Relaxed crystal structures

Ba4FeNbO8 (P21/c), relaxed in r2SCAN+U:
{"group": "P2_1/c", "cell": {"a": 7.55, "b": 6.005, "c": 21.041, "beta": 98.07}, "sites": [["Ba", "4e", 0.0135, 0.2446, 0.3618], ["Ba", "4e", 0.2016, 0.2282, 0.0478], ["Ba", "4e", 0.3511, 0.7266, 0.2879], ["Ba", "4e", 0.4663, 0.7393, 0.0982], ["Fe", "4e", 0.2359, 0.7197, 0.9404], ["Nb", "4e", 0.1564, 0.2387, 0.2122], ["O", "4e", -0.0005, 0.4973, 0.7513], ["O", "4e", 0.0493, 0.7332, 0.3678], ["O", "4e", 0.1563, 0.6987, 0.5185], ["O", "4e", 0.2626, 0.0895, 0.4452], ["O", "4e", 0.2768, 0.0291, 0.6707], ["O", "4e", 0.2838, 0.007, 0.1773], ["O", "4e", 0.3111, 0.2421, 0.7922], ["O", "4e", 0.4436, 0.6591, 0.4169]]}

NaFeGa4O8 (Pm), relaxed in r2SCAN+U:
{"group": "Pm", "cell": {"a": 12.403, "b": 3.022, "c": 9.36, "beta": 121.82}, "sites": [["Na", "1b", 0.266, 0.5, 0.9745], ["Na", "1a", 0.7662, 0, 0.9826], ["Ga", "1a", -0.0016, 0, -0.0234], ["Ga", "1b", 0.5046, 0.5, -0.0218], ["Fe", "1b", 0.2513, 0.5, 0.3319], ["Ga", "1b", 0.7449, 0.5, 0.626], ["Ga", "1a", 0.7556, 0, 0.3346], ["Ga", "1a", 0.2453, 0, 0.6288], ["Ga", "1b", 0.9798, 0.5, 0.2853], ["Ga", "1b", 0.0193, 0.5, 0.6765], ["Fe", "1a", 0.4805, 0, 0.2839], ["Ga", "1a", 0.5182, 0, 0.6731], ["O", "1b", 0.9383, 0.5, 0.0655], ["O", "1b", 0.053, 0.5, 0.8927], ["O", "1a", 0.4426, 0, 0.063], ["O", "1a", 0.5563, 0, 0.8911], ["O", "1a", 0.1641, 0, 0.1904], ["O", "1a", 0.8264, 0, 0.7697], ["O", "1b", 0.6724, 0.5, 0.1916], ["O", "1b", 0.3289, 0.5, 0.7706], ["O", "1b", 0.3932, 0.5, 0.2864], ["O", "1b", 0.6001, 0.5, 0.6627], ["O", "1a", 0.8984, 0, 0.2958], ["O", "1a", 0.1054, 0, 0.6757], ["O", "1a", 0.3479, 0, 0.5171], ["O", "1a", 0.6547, 0, 0.4487], ["O", "1b", 0.8498, 0.5, 0.5145], ["O", "1b", 0.1489, 0.5, 0.4508]]}

NaFeGa4O8 (Cm), relaxed in r2SCAN+U:
{"group": "Cm", "cell": {"a": 57.704, "b": 3.022, "c": 9.357, "beta": 114.03}, "sites": [["Na", "2a", 0.1532, 0, 0.979], ["Na", "2a", 0.3526, 0, 1.1748], ["Na", "2a", 0.5517, 0, 1.3688], ["Na", "2a", 0.7533, 0, 0.5777], ["Na", "2a", 0.9518, 0, 0.77], ["Fe", "2a", 0.0959, 0, 0.3253], ["Fe", "2a", 0.0999, -0.5, 0.658], ["Fe", "2a", 0.5493, 0, 0.0026], ["Fe", "2a", 0.6491, 0, 0.3051], ["Fe", "2a", 0.6025, 0.5, 0.9838], ["Ga", "2a", -0.0016, 0, 1.0543], ["Ga", "2a", 0.1962, -0.5, 0.9307], ["Ga", "2a", 0.4474, 0, 1.099], ["Ga", "2a", 0.8002, 0, 0.8597], ["Ga", "2a", 0.1515, 0, 0.6126], ["Ga", "2a", 0.3482, -0.5, 0.5014], ["Ga", "2a", 0.7509, 0, 0.2083], ["Ga", "2a", 0.9496, 0, 0.4037], ["Ga", "2a", 0.0471, 0, 0.6952], ["Ga", "2a", 0.2488, 0, 0.9037], ["Ga", "2a", 0.3996, 0, 0.4573], ["Ga", "2a", 0.8502, -0.5, 0.8059], ["Ga", "2a", 0.3033, 0, 0.1826], ["Ga", "2a", 0.5021, 0, 0.3779], ["Ga", "2a", 0.7012, -0.5, 0.2623], ["Ga", "2a", 0.895, 0, 0.1255], ["Ga", "2a", 0.2957, 0, 0.5279], ["Ga", "2a", 0.4944, 0, 0.7227], ["Ga", "2a", 0.7039, 0, 0.5855], ["Ga", "2a", 0.9026, 0, 0.7803], ["O", "2a", 0.0678, 0, -0.0691], ["O", "2a", 0.2694, 0, 0.1406], ["O", "2a", 0.5091, 0, 0.2036], ["O", "2a", 0.6885, 0, 0.1025], ["O", "2a", 0.8786, -0.5, 0.0174], ["O", "2a", 0.1101, 0, 0.8114], ["O", "2a", 0.3106, 0, 1.0092], ["O", "2a", 0.4862, 0, 0.8931], ["O", "2a", 0.7302, 0, 0.9717], ["O", "2a", 0.9192, 0.5, 0.8871], ["O", "2a", 0.0317, 0, 0.0435], ["O", "2a", 0.2344, 0, 0.2508], ["O", "2a", 0.4289, -0.5, 0.1671], ["O", "2a", 0.6206, 0, 0.0957], ["O", "2a", 0.82, 0, 0.2892], ["O", "2a", 0.1796, 0, 0.8241], ["O", "2a", 0.3687, -0.5, 0.7383], ["O", "2a", 0.5639, 0, 0.6529], ["O", "2a", 0.7655, 0, 0.8617], ["O", "2a", 0.9781, 0, 0.6143], ["O", "2a", 0.1667, 0, 0.264], ["O", "2a", 0.3871, -0.5, 0.2971], ["O", "2a", 0.5781, 0, 0.2117], ["O", "2a", 0.7794, 0, 0.4197], ["O", "2a", 0.9639, 0, 0.0556], ["O", "2a", 0.0282, -0.5, 0.7598], ["O", "2a", 0.2206, 0, 0.6923], ["O", "2a", 0.4099, -0.5, 0.6067], ["O", "2a", 0.6346, 0, 0.6547], ["O", "2a", 0.8336, 0, 0.8479], ["O", "2a", 0.0875, 0, 0.4956], ["O", "2a", 0.2878, 0, 0.6994], ["O", "2a", 0.4681, 0, 0.3358], ["O", "2a", 0.6702, 0, 0.5482], ["O", "2a", 0.8648, -0.5, 0.459], ["O", "2a", 0.1306, 0, 0.3773], ["O", "2a", 0.3296, 0, 0.5691], ["O", "2a", 0.519, 0.5, 0.4827], ["O", "2a", 0.7114, 0, 0.4127], ["O", "2a", 0.933, 0.5, 0.4459]]}

NaFeGa4O8 (Pm), relaxed in r2SCAN+U:
{"group": "Pm", "cell": {"a": 24.798, "b": 3.023, "c": 9.353, "beta": 121.77}, "sites": [["Na", "1a", 0.383, 0, 0.979], ["Na", "1b", 0.6328, 0.5, 0.981], ["Na", "1a", 0.8809, 0, 0.9807], ["Na", "1b", 0.131, 0.5, 0.9815], ["Fe", "1a", 0.2403, 0, 0.2913], ["Fe", "1a", 0.2584, 0, 0.6704], ["Fe", "1b", 0.1234, 0.5, 0.3324], ["Fe", "1b", 0.2506, 0.5, 0.9811], ["Ga", "1a", -0.0027, 0, 0.9759], ["Ga", "1a", 0.5019, 0, 0.9822], ["Ga", "1b", 0.7501, 0.5, 0.9803], ["Ga", "1a", 0.3784, 0, 0.3374], ["Ga", "1b", 0.6266, 0.5, 0.3354], ["Ga", "1a", 0.8751, 0, 0.3341], ["Ga", "1a", 0.1196, 0, 0.628], ["Ga", "1b", 0.3744, 0.5, 0.6297], ["Ga", "1a", 0.6218, 0, 0.6279], ["Ga", "1b", 0.8698, 0.5, 0.6258], ["Ga", "1b", 0.4901, 0.5, 0.2857], ["Ga", "1a", 0.7386, 0, 0.2846], ["Ga", "1b", 0.9869, 0.5, 0.284], ["Ga", "1b", 0.5101, 0.5, 0.6784], ["Ga", "1a", 0.7578, 0, 0.6759], ["Ga", "1b", 0.0067, 0.5, 0.6747], ["O", "1a", 0.219, 0, 0.069], ["O", "1b", 0.4705, 0.5, 0.0671], ["O", "1a", 0.7191, 0, 0.066], ["O", "1b", 0.9672, 0.5, 0.0648], ["O", "1a", 0.2767, 0, 0.8903], ["O", "1b", 0.528, 0.5, 0.8951], ["O", "1a", 0.776, 0, 0.893], ["O", "1b", 0.0242, 0.5, 0.8912], ["O", "1a", 0.0809, 0, 0.1878], ["O", "1b", 0.3366, 0.5, 0.1952], ["O", "1a", 0.5851, 0, 0.194], ["O", "1b", 0.8335, 0.5, 0.1925], ["O", "1a", 0.4155, 0, 0.7724], ["O", "1b", 0.6634, 0.5, 0.7698], ["O", "1a", 0.9111, 0, 0.7682], ["O", "1b", 0.1605, 0.5, 0.7705], ["O", "1a", 0.4491, 0, 0.2953], ["O", "1b", 0.6978, 0.5, 0.2948], ["O", "1a", 0.9459, 0, 0.2932], ["O", "1b", 0.1971, 0.5, 0.297], ["O", "1a", 0.0486, 0, 0.6702], ["O", "1b", 0.3027, 0.5, 0.6688], ["O", "1a", 0.5518, 0, 0.6721], ["O", "1b", 0.7994, 0.5, 0.6688], ["O", "1a", 0.1708, 0, 0.517], ["O", "1b", 0.4255, 0.5, 0.5162], ["O", "1a", 0.673, 0, 0.5142], ["O", "1b", 0.9216, 0.5, 0.5135], ["O", "1a", 0.328, 0, 0.4513], ["O", "1b", 0.575, 0.5, 0.4484], ["O", "1a", 0.8235, 0, 0.447], ["O", "1b", 0.0714, 0.5, 0.4482]]}

NaFeGa4O8 (P2/m), relaxed in r2SCAN+U:
{"group": "P2/m", "cell": {"a": 12.398, "b": 3.023, "c": 18.715, "beta": 121.8}, "sites": [["Na", "2m", 0.7681, 0, 0.2501], ["Na", "2n", 0.2678, 0.5, 0.25], ["Fe", "2m", 0.5184, 0, 0.0973], ["Fe", "2n", 0.75, 0.5, 0.0748], ["Ga", "2m", 0.2452, 0, 0.0744], ["Ga", "2n", 0.021, 0.5, 0.0983], ["Ga", "2m", 0.0082, 0, 0.2522], ["Ga", "2n", 0.5037, 0.5, 0.2509], ["Ga", "2m", 0.4809, 0, 0.4027], ["Ga", "2n", 0.9815, 0.5, 0.4028], ["Ga", "2m", 0.7555, 0, 0.4269], ["Ga", "2n", 0.2567, 0.5, 0.428], ["O", "2m", 0.3447, 0, 0.0172], ["O", "2n", 0.8525, 0.5, 0.0155], ["O", "2m", 0.1056, 0, 0.0968], ["O", "2n", 0.6061, 0.5, 0.0959], ["O", "2m", 0.835, 0, 0.1471], ["O", "2n", 0.329, 0.5, 0.1457], ["O", "2m", 0.5561, 0, 0.2078], ["O", "2n", 0.0576, 0.5, 0.2072], ["O", "2m", 0.4419, 0, 0.2936], ["O", "2n", 0.944, 0.5, 0.294], ["O", "2m", 0.1742, 0, 0.357], ["O", "2n", 0.6723, 0.5, 0.3563], ["O", "2m", 0.8988, 0, 0.4071], ["O", "2n", 0.3992, 0.5, 0.4077], ["O", "2m", 0.6513, 0, 0.483], ["O", "2n", 0.1518, 0.5, 0.4835]]}

NaFeAl4O8 (P2/m), relaxed in r2SCAN+U:
{"group": "P2/m", "cell": {"a": 12.097, "b": 2.911, "c": 18.236, "beta": 121.83}, "sites": [["Na", "2m", 0.7672, 0, 0.2503], ["Na", "2n", 0.2674, 0.5, 0.2525], ["Fe", "2m", 0.5138, 0, 0.0983], ["Fe", "2n", 0.7556, 0.5, 0.0764], ["Al", "2m", 0.2408, 0, 0.075], ["Al", "2n", 0.0254, 0.5, 0.1009], ["Al", "2m", 0.0134, 0, 0.2555], ["Al", "2n", 0.5041, 0.5, 0.2535], ["Al", "2m", 0.4817, 0, 0.4036], ["Al", "2n", 0.9819, 0.5, 0.4034], ["Al", "2m", 0.7577, 0, 0.4287], ["Al", "2n", 0.2604, 0.5, 0.4296], ["O", "2m", 0.3364, 0, 0.0181], ["O", "2n", 0.862, 0.5, 0.0148], ["O", "2m", 0.1071, 0, 0.1], ["O", "2n", 0.6071, 0.5, 0.096], ["O", "2m", 0.842, 0, 0.1531], ["O", "2n", 0.3292, 0.5, 0.1459], ["O", "2m", 0.5553, 0, 0.2116], ["O", "2n", 0.0547, 0.5, 0.2062], ["O", "2m", 0.4469, 0, 0.2977], ["O", "2n", 0.954, 0.5, 0.2993], ["O", "2m", 0.1793, 0, 0.3579], ["O", "2n", 0.6739, 0.5, 0.3587], ["O", "2m", 0.9025, 0, 0.4092], ["O", "2n", 0.4044, 0.5, 0.4107], ["O", "2m", 0.6502, 0, 0.4824], ["O", "2n", 0.1507, 0.5, 0.482]]}

CuFeGa4O8 (P-1), relaxed in r2SCAN+U:
{"group": "P-1", "cell": {"a": 12.003, "b": 3.041, "c": 19.09, "alpha": 89.62, "beta": 122.56, "gamma": 91.53}, "sites": [["Cu", "2i", 0.7493, 0.2399, 0.2498], ["Cu", "2i", 0.2511, 0.754, 0.2504], ["Fe", "2i", 0.5262, -0.0097, 0.1041], ["Fe", "2i", 0.7482, 0.5037, 0.0717], ["Ga", "2i", 0.246, 0.0071, 0.0719], ["Ga", "2i", 0.0279, 0.4912, 0.1022], ["Ga", "2i", 0.0037, 0.0021, 0.2514], ["Ga", "2i", 0.5012, 0.5038, 0.2522], ["Ga", "2i", 0.4737, 0.0103, 0.3992], ["Ga", "2i", 0.9727, 0.5108, 0.3981], ["Ga", "2i", 0.7546, 0.0023, 0.43], ["Ga", "2i", 0.2548, 0.4989, 0.4295], ["O", "2i", 0.348, 0.0153, 0.0167], ["O", "2i", 0.8546, 0.496, 0.0149], ["O", "2i", 0.1075, 0.0016, 0.0954], ["O", "2i", 0.6051, 0.5058, 0.0936], ["O", "2i", 0.8474, 0.0079, 0.1419], ["O", "2i", 0.3437, 0.5122, 0.1411], ["O", "2i", 0.5761, 0.0302, 0.2179], ["O", "2i", 0.075, 0.5279, 0.2136], ["O", "2i", 0.428, -0.024, 0.2888], ["O", "2i", 0.9266, 0.4687, 0.2875], ["O", "2i", 0.1597, -0.0061, 0.3606], ["O", "2i", 0.6594, 0.4976, 0.3623], ["O", "2i", 0.8947, 0.0008, 0.4071], ["O", "2i", 0.3963, 0.5003, 0.4084], ["O", "2i", 0.6491, -0.0006, 0.4841], ["O", "2i", 0.1478, 0.4981, 0.4827]]}

LiFeGa4O8 (P2/m), relaxed in r2SCAN+U:
{"group": "P2/m", "cell": {"a": 11.753, "b": 3.018, "c": 16.234, "beta": 95.92}, "sites": [["Li", "2m", 0.0158, 0, 0.2405], ["Li", "2n", 0.4797, 0.5, 0.7543], ["Fe", "2m", 0.169, 0, 0.9252], ["Fe", "2n", 0.0942, 0.5, 0.1104], ["Ga", "2m", 0.0758, 0, 0.6055], ["Ga", "2m", 0.2549, 0, 0.2541], ["Ga", "2m", 0.3288, 0, 0.5709], ["Ga", "2m", 0.4216, 0, 0.8915], ["Ga", "2n", 0.1764, 0.5, 0.4326], ["Ga", "2n", 0.247, 0.5, 0.7463], ["Ga", "2n", 0.3254, 0.5, 0.0666], ["Ga", "2n", 0.4192, 0.5, 0.394], ["O", "2m", 0.0063, 0, 0.8897], ["O", "2m", 0.1376, 0, 0.7154], ["O", "2m", 0.1633, 0, 0.518], ["O", "2m", 0.2129, 0, 0.3662], ["O", "2m", 0.2746, 0, 0.1336], ["O", "2m", 0.3462, 0, 0.9858], ["O", "2m", 0.3674, 0, 0.7805], ["O", "2m", 0.4915, 0, 0.6008], ["O", "2n", 0.014, 0.5, 0.4012], ["O", "2n", 0.1363, 0.5, 0.2261], ["O", "2n", 0.1607, 0.5, 0.0099], ["O", "2n", 0.2152, 0.5, 0.8592], ["O", "2n", 0.2996, 0.5, 0.6391], ["O", "2n", 0.3399, 0.5, 0.4863], ["O", "2n", 0.3634, 0.5, 0.2817], ["O", "2n", 0.4851, 0.5, 0.1088]]}

NaFeGa4O8 (Pm), relaxed in r2SCAN+U:
{"group": "Pm", "cell": {"a": 12.383, "b": 3.027, "c": 16.151, "beta": 99.02}, "sites": [["Na", "1a", 0, 0, 0], ["Na", "1a", 0.0311, 0, 0.4969], ["Na", "1b", 0.4976, 0.5, 0.9976], ["Na", "1b", 0.5334, 0.5, 0.4984], ["Fe", "1a", 0.2681, 0, 0.4995], ["Fe", "1a", 0.6875, 0, 0.6742], ["Fe", "1b", 0.3446, 0.5, 0.3204], ["Fe", "1b", 0.8444, 0.5, 0.8236], ["Ga", "1a", 0.096, 0, 0.8468], ["Ga", "1a", 0.1865, 0, 0.1741], ["Ga", "1a", 0.3437, 0, 0.8226], ["Ga", "1a", 0.4374, 0, 0.1495], ["Ga", "1a", 0.5967, 0, 0.346], ["Ga", "1a", 0.7611, 0, 0.0001], ["Ga", "1a", 0.8441, 0, 0.3203], ["Ga", "1a", 0.9377, 0, 0.6507], ["Ga", "1b", 0.0926, 0.5, 0.3445], ["Ga", "1b", 0.1867, 0.5, 0.6767], ["Ga", "1b", 0.2617, 0.5, 0.9985], ["Ga", "1b", 0.436, 0.5, 0.6524], ["Ga", "1b", 0.5936, 0.5, 0.8468], ["Ga", "1b", 0.6871, 0.5, 0.1752], ["Ga", "1b", 0.7708, 0.5, 0.497], ["Ga", "1b", 0.9369, 0.5, 0.1508], ["O", "1a", 0.0059, 0, 0.3397], ["O", "1a", 0.0233, 0, 0.1548], ["O", "1a", 0.167, 0, 0.9551], ["O", "1a", 0.184, 0, 0.7655], ["O", "1a", 0.1989, 0, 0.6056], ["O", "1a", 0.3314, 0, 0.3919], ["O", "1a", 0.3458, 0, 0.2279], ["O", "1a", 0.3669, 0, 0.0406], ["O", "1a", 0.5064, 0, 0.8442], ["O", "1a", 0.5219, 0, 0.6554], ["O", "1a", 0.6658, 0, 0.4552], ["O", "1a", 0.6846, 0, 0.2646], ["O", "1a", 0.6991, 0, 0.1047], ["O", "1a", 0.8323, 0, 0.8957], ["O", "1a", 0.8487, 0, 0.7305], ["O", "1a", 0.8654, 0, 0.542], ["O", "1b", 0.0101, 0.5, 0.8435], ["O", "1b", 0.0245, 0.5, 0.654], ["O", "1b", 0.1607, 0.5, 0.4541], ["O", "1b", 0.1815, 0.5, 0.2636], ["O", "1b", 0.197, 0.5, 0.103], ["O", "1b", 0.3307, 0.5, 0.893], ["O", "1b", 0.3468, 0.5, 0.7328], ["O", "1b", 0.3662, 0.5, 0.5435], ["O", "1b", 0.5104, 0.5, 0.3414], ["O", "1b", 0.5244, 0.5, 0.1548], ["O", "1b", 0.6661, 0.5, 0.9552], ["O", "1b", 0.6828, 0.5, 0.767], ["O", "1b", 0.6993, 0.5, 0.6017], ["O", "1b", 0.8319, 0.5, 0.3915], ["O", "1b", 0.8471, 0.5, 0.2312], ["O", "1b", 0.866, 0.5, 0.0421]]}
